Relaxed structures: bilayer ScOBr

The layers stand free in vacuum.

One layer alone (2 Br, 2 O and 2 Sc atoms), relaxed in r2SCAN+rVV10:
6
Lattice="3.5461 0 0 0 3.9359 0 0 0 29.16" pbc="T T F"
Br 0 1.968 16.018
Sc 1.773 1.968 17.992
O 1.773 0 18.64
O 0 1.968 19.19
Sc 0 0 19.838
Br 1.773 0 21.813
